Relaxed structures: MgIn2As2

The outermost plane of In on both faces of a (10-10) film of MgIn2As2 was replaced by Al, Ga or Tl. The film has 30 atoms in its cell. They relaxed, at the in-plane lattice that an earlier step gave it.

A (10-10) film of MgIn2As2, about 10 Å thick (on the ordered crystal's own axes), relaxed in PBEsol:
30
Lattice="4.0572 0 0 0 17.1992 0 0 0 22.371" pbc="T T F"
In 0 1.167 5.824
In 0 7.433 5.824
As 0 10.111 6.581
As 0 15.688 6.581
Mg 2.029 9.004 8.043
Mg 2.029 16.794 8.043
As 0 1.449 8.705
As 0 7.15 8.705
In 0 11.502 8.851
In 0 14.297 8.851
In 2.029 2.905 9.631
In 2.029 5.694 9.631
As 2.029 10.435 10.306
As 2.029 15.364 10.306
Mg 0 0 11.185
Mg 0 8.6 11.185
As 2.029 1.835 12.065
As 2.029 6.764 12.065
In 2.029 11.505 12.74
In 2.029 14.294 12.74
In 0 2.902 13.52
In 0 5.698 13.52
As 0 10.049 13.666
As 0 15.75 13.666
Mg 2.029 0.405 14.328
Mg 2.029 8.195 14.328
As 0 1.511 15.79
As 0 7.088 15.79
In 0 9.766 16.547
In 0 16.033 16.547

A (10-10) film of MgIn2As2, about 10 Å thick (on the ordered crystal's own axes), relaxed in r2SCAN:
30
Lattice="4.0572 0 0 0 17.1992 0 0 0 22.371" pbc="T T F"
In 0 1.229 5.75
In 0 7.37 5.75
As 0 10.053 6.562
As 0 15.746 6.562
Mg 2.029 8.98 8.044
Mg 2.029 16.818 8.044
As 0 1.485 8.654
As 0 7.115 8.654
In 0 11.496 8.805
In 0 14.303 8.805
In 2.029 2.896 9.649
In 2.029 5.704 9.649
As 2.029 10.428 10.281
As 2.029 15.371 10.281
Mg 0 0 11.185
Mg 0 8.6 11.185
As 2.029 1.828 12.09
As 2.029 6.771 12.09
In 2.029 11.495 12.722
In 2.029 14.303 12.722
In 0 2.897 13.566
In 0 5.703 13.566
As 0 10.084 13.717
As 0 15.714 13.717
Mg 2.029 0.381 14.327
Mg 2.029 8.219 14.327
As 0 1.453 15.809
As 0 7.147 15.809
In 0 9.829 16.621
In 0 15.97 16.621

A (10-10) film of MgIn2As2, about 10 Å thick (on the ordered crystal's own axes), with Al for the outermost In, relaxed in PBEsol:
30
Lattice="4.0572 0 0 0 17.1992 0 0 0 23.7246" pbc="T T F"
Al 0 0.71 7.065
Al 0 7.89 7.065
As 0 10.319 7.12
As 0 15.48 7.12
Mg 2.029 9.238 8.618
Mg 2.029 16.561 8.618
As 0 1.422 9.403
As 0 7.178 9.403
In 0 11.498 9.549
In 0 14.301 9.549
In 2.029 2.915 10.264
In 2.029 5.685 10.264
As 2.029 10.415 11.013
As 2.029 15.384 11.013
Mg 0 0 11.862
Mg 0 8.6 11.862
As 2.029 1.816 12.712
As 2.029 6.784 12.712
In 2.029 11.514 13.46
In 2.029 14.284 13.46
In 0 2.898 14.175
In 0 5.702 14.175
As 0 10.021 14.321
As 0 15.778 14.321
Mg 2.029 0.638 15.107
Mg 2.029 7.961 15.107
As 0 1.719 16.605
As 0 6.881 16.605
Al 0 9.31 16.66
Al 0 16.489 16.66

A (10-10) film of MgIn2As2, about 10 Å thick (on the ordered crystal's own axes), with Al for the outermost In, relaxed in r2SCAN:
30
Lattice="4.0572 0 0 0 17.1992 0 0 0 23.7246" pbc="T T F"
Al 0 0.72 7.078
Al 0 7.88 7.078
As 0 10.283 7.092
As 0 15.516 7.092
Mg 2.029 9.253 8.58
Mg 2.029 16.545 8.58
As 0 1.448 9.394
As 0 7.152 9.394
In 0 11.498 9.521
In 0 14.301 9.521
In 2.029 2.913 10.287
In 2.029 5.686 10.287
As 2.029 10.399 10.98
As 2.029 15.4 10.98
Mg 0 0 11.862
Mg 0 8.6 11.862
As 2.029 1.799 12.745
As 2.029 6.801 12.745
In 2.029 11.513 13.437
In 2.029 14.286 13.437
In 0 2.898 14.203
In 0 5.701 14.203
As 0 10.048 14.331
As 0 15.751 14.331
Mg 2.029 0.654 15.145
Mg 2.029 7.946 15.145
As 0 1.683 16.632
As 0 6.917 16.632
Al 0 9.319 16.646
Al 0 16.48 16.646

A (10-10) film of MgIn2As2, about 10 Å thick (on the ordered crystal's own axes), with Ga for the outermost In, relaxed in PBEsol:
30
Lattice="4.0572 0 0 0 17.1992 0 0 0 23.7246" pbc="T T F"
Ga 0 0.93 6.837
Ga 0 7.67 6.837
As 0 10.2 7.139
As 0 15.599 7.139
Mg 2.029 9.075 8.672
Mg 2.029 16.723 8.672
As 0 1.422 9.415
As 0 7.178 9.415
In 0 11.488 9.489
In 0 14.31 9.489
In 2.029 2.907 10.314
In 2.029 5.692 10.314
As 2.029 10.46 10.959
As 2.029 15.339 10.959
Mg 0 0 11.862
Mg 0 8.6 11.862
As 2.029 1.86 12.766
As 2.029 6.74 12.766
In 2.029 11.507 13.411
In 2.029 14.292 13.411
In 0 2.889 14.236
In 0 5.711 14.236
As 0 10.021 14.31
As 0 15.777 14.31
Mg 2.029 0.476 15.052
Mg 2.029 8.124 15.052
As 0 1.601 16.586
As 0 6.999 16.586
Ga 0 9.529 16.888
Ga 0 16.27 16.888

A (10-10) film of MgIn2As2, about 10 Å thick (on the ordered crystal's own axes), with Ga for the outermost In, relaxed in r2SCAN:
30
Lattice="4.0572 0 0 0 17.1992 0 0 0 23.7246" pbc="T T F"
Ga 0 0.953 6.822
Ga 0 7.647 6.822
As 0 10.174 7.096
As 0 15.625 7.096
Mg 2.029 9.065 8.656
Mg 2.029 16.734 8.656
As 0 1.437 9.405
As 0 7.163 9.405
In 0 11.485 9.444
In 0 14.314 9.444
In 2.029 2.903 10.335
In 2.029 5.697 10.335
As 2.029 10.454 10.927
As 2.029 15.345 10.927
Mg 0 0 11.862
Mg 0 8.6 11.862
As 2.029 1.854 12.798
As 2.029 6.745 12.798
In 2.029 11.502 13.389
In 2.029 14.297 13.389
In 0 2.885 14.281
In 0 5.715 14.281
As 0 10.036 14.319
As 0 15.762 14.319
Mg 2.029 0.465 15.068
Mg 2.029 8.135 15.068
As 0 1.574 16.629
As 0 7.026 16.629
Ga 0 9.552 16.903
Ga 0 16.246 16.903

A (10-10) film of MgIn2As2, about 10 Å thick (on the ordered crystal's own axes), with Tl for the outermost In, relaxed in PBEsol:
30
Lattice="4.0572 0 0 0 17.1992 0 0 0 23.7246" pbc="T T F"
Tl 0 1.244 6.406
Tl 0 7.355 6.406
As 0 10.074 7.29
As 0 15.724 7.29
Mg 2.029 8.986 8.753
Mg 2.029 16.813 8.753
As 0 1.444 9.38
As 0 7.156 9.38
In 0 11.505 9.524
In 0 14.294 9.524
In 2.029 2.908 10.299
In 2.029 5.691 10.299
As 2.029 10.449 10.987
As 2.029 15.349 10.987
Mg 0 0 11.862
Mg 0 8.6 11.862
As 2.029 1.85 12.737
As 2.029 6.75 12.737
In 2.029 11.508 13.425
In 2.029 14.291 13.425
In 0 2.905 14.201
In 0 5.695 14.201
As 0 10.043 14.345
As 0 15.756 14.345
Mg 2.029 0.386 14.971
Mg 2.029 8.214 14.971
As 0 1.475 16.434
As 0 7.125 16.434
Tl 0 9.844 17.319
Tl 0 15.955 17.319

A (10-10) film of MgIn2As2, about 10 Å thick (on the ordered crystal's own axes), with Tl for the outermost In, relaxed in r2SCAN:
30
Lattice="4.0572 0 0 0 17.1992 0 0 0 23.7246" pbc="T T F"
Tl 0 1.288 6.317
Tl 0 7.311 6.317
As 0 10.036 7.259
As 0 15.763 7.259
Mg 2.029 8.964 8.739
Mg 2.029 16.835 8.739
As 0 1.493 9.314
As 0 7.107 9.314
In 0 11.497 9.481
In 0 14.301 9.481
In 2.029 2.896 10.324
In 2.029 5.704 10.324
As 2.029 10.431 10.958
As 2.029 15.368 10.958
Mg 0 0 11.862
Mg 0 8.6 11.862
As 2.029 1.831 12.766
As 2.029 6.768 12.766
In 2.029 11.495 13.4
In 2.029 14.304 13.4
In 0 2.898 14.244
In 0 5.702 14.244
As 0 10.093 14.411
As 0 15.706 14.411
Mg 2.029 0.364 14.986
Mg 2.029 8.236 14.986
As 0 1.436 16.465
As 0 7.163 16.465
Tl 0 9.888 17.407
Tl 0 15.911 17.407
